Relaxed structures: P4/nmm HfSiS(001) on C2/m TaAs2(10-1)

5 cells of HfSiS(001) on 2 of TaAs2(10-1), with [100] along [010]; the film is strained by −1.0% and −3.1% in the plane and +2.2% along its normal. The learned potential PET-MAD placed the film on the substrate, for up to three pairs of terminations. DFT then relaxed up to 6 Å on each side of the interface, with the rest of the substrate held and the rest of the film rigid, and the same atoms of each slab alone.

The interface (32 As, 20 Hf, 20 S, 20 Si and 16 Ta atoms), relaxed in r2SCAN+rVV10:
108
Lattice="3.4061 0 0 0 17.3987 0 0 0 43.2" pbc="T T F"
As 3.405 8.261 6.73
As 3.405 16.96 6.73
As 3.402 3.187 7.201
As 3.402 11.886 7.201
Ta 1.696 1.33 7.902
Ta 1.696 10.029 7.902
Ta 1.7 7.108 8.446
Ta 1.7 15.807 8.446
As 0.001 5.057 8.768
As 0.001 13.756 8.768
As 3.402 0.095 9.633
As 3.402 8.794 9.633
As 1.702 2.545 10.261
As 1.702 11.244 10.261
As 1.7 6.249 10.929
As 1.7 14.949 10.929
Ta 3.404 4.282 11.419
Ta 3.404 12.982 11.419
Ta 0 1.329 12.005
Ta 0 10.028 12.005
As 1.703 8.058 12.539
As 1.703 16.757 12.539
As 1.703 3.064 13.184
As 1.703 11.764 13.184
As 0 5.495 13.895
As 0 14.194 13.895
As 0 0.502 14.54
As 0 9.201 14.54
Ta 1.703 7.231 15.073
Ta 1.703 15.93 15.073
Ta 1.703 4.287 15.615
Ta 1.703 12.97 15.71
As 0 2.333 16.068
As 0 10.991 16.205
As 0 6.005 16.794
As 0 14.767 16.833
As 1.703 17.235 17.422
As 1.703 8.372 17.519
As 1.703 3.547 18.191
As 1.703 12.177 18.386
Ta 0 1.601 18.562
Ta 0 10.101 18.708
Ta 0 16.091 19.201
Ta 0 7.078 19.258
As 1.703 14.261 19.845
As 1.703 5.164 19.956
As 1.703 0.554 20.252
As 1.703 8.791 20.339
S 0.001 2.876 22.129
S 0.001 6.539 22.118
S 0.001 13.265 22.335
S 0 16.623 22.274
S 0.001 10.045 22.374
Hf 1.703 1.107 23.128
Hf 1.704 4.66 23.051
Hf 1.704 8.244 23.197
Hf 1.704 14.988 23.266
Hf 1.704 11.645 23.362
Si 0.001 1.166 25.328
Si 1.704 2.912 25.303
Si 0.001 4.652 25.292
Si 1.704 6.39 25.308
Si 0.001 8.129 25.367
Si 1.704 9.868 25.411
Si 1.704 13.351 25.431
Si 0.001 15.089 25.405
Si 1.704 16.825 25.354
Si 0.001 11.611 25.452
Hf 0.001 2.91 27.531
Hf 0.001 6.39 27.531
Hf 0.001 9.87 27.531
Hf 0.001 13.35 27.531
Hf 0.001 16.829 27.531
S 1.703 1.171 28.462
S 1.703 4.65 28.462
S 1.703 8.13 28.462
S 1.703 11.61 28.462
S 1.703 15.09 28.462
S 0.001 2.911 30.454
S 0.001 6.391 30.454
S 0.001 9.87 30.454
S 0.001 13.35 30.454
S 0.001 16.83 30.454
Hf 1.704 1.171 31.386
Hf 1.704 4.651 31.386
Hf 1.704 8.13 31.386
Hf 1.704 11.61 31.386
Hf 1.704 15.09 31.386
Si 3.403 1.173 33.528
Si 1.699 2.912 33.517
Si 3.403 4.653 33.528
Si 1.699 6.392 33.517
Si 3.403 8.133 33.528
Si 1.699 9.872 33.517
Si 3.403 11.612 33.528
Si 1.699 13.351 33.517
Si 3.403 15.092 33.528
Si 1.699 16.831 33.517
Hf 3.402 2.914 35.647
Hf 3.402 6.393 35.647
Hf 3.402 9.873 35.647
Hf 3.402 13.353 35.647
Hf 3.402 16.833 35.647
S 1.699 1.174 36.654
S 1.699 4.654 36.654
S 1.699 8.133 36.654
S 1.699 11.613 36.654
S 1.699 15.093 36.654

The strained slab of P4/nmm HfSiS(001) alone (20 Hf, 20 S and 20 Si atoms), relaxed in r2SCAN+rVV10:
60
Lattice="3.4061 0 0 0 17.3987 0 0 0 28" pbc="T T F"
S 0.004 2.891 6.74
S 0.004 6.371 6.74
S 0.004 9.85 6.74
S 0.004 13.33 6.74
S 0.004 16.81 6.74
Hf 1.707 1.151 7.77
Hf 1.707 4.631 7.77
Hf 1.707 8.11 7.77
Hf 1.707 11.59 7.77
Hf 1.707 15.07 7.77
Si 0.004 1.151 9.92
Si 1.707 2.891 9.912
Si 0.004 4.631 9.92
Si 1.707 6.371 9.912
Si 0.004 8.111 9.92
Si 1.707 9.85 9.912
Si 0.004 11.59 9.92
Si 1.707 13.33 9.912
Si 0.004 15.07 9.92
Si 1.707 16.81 9.912
Hf 0.004 2.891 12.077
Hf 0.004 6.371 12.077
Hf 0.004 9.85 12.077
Hf 0.004 13.33 12.077
Hf 0.004 16.81 12.077
S 1.707 1.151 13.008
S 1.707 4.631 13.008
S 1.707 8.111 13.008
S 1.707 11.59 13.008
S 1.707 15.07 13.008
S 0.004 2.892 15.001
S 0.004 6.371 15.001
S 0.004 9.851 15.001
S 0.004 13.331 15.001
S 0.004 16.811 15.001
Hf 1.707 1.152 15.932
Hf 1.707 4.631 15.932
Hf 1.707 8.111 15.932
Hf 1.707 11.591 15.932
Hf 1.707 15.071 15.932
Si 0 1.154 18.075
Si 1.702 2.893 18.063
Si 0 4.633 18.075
Si 1.702 6.373 18.063
Si 0 8.113 18.075
Si 1.702 9.852 18.063
Si 0 11.593 18.075
Si 1.702 13.332 18.063
Si 0 15.073 18.075
Si 1.702 16.812 18.063
Hf 0 2.894 20.193
Hf 0 6.374 20.193
Hf 0 9.854 20.193
Hf 0 13.334 20.193
Hf 0 16.813 20.193
S 1.702 1.155 21.201
S 1.702 4.634 21.201
S 1.702 8.114 21.201
S 1.702 11.594 21.201
S 1.702 15.074 21.201
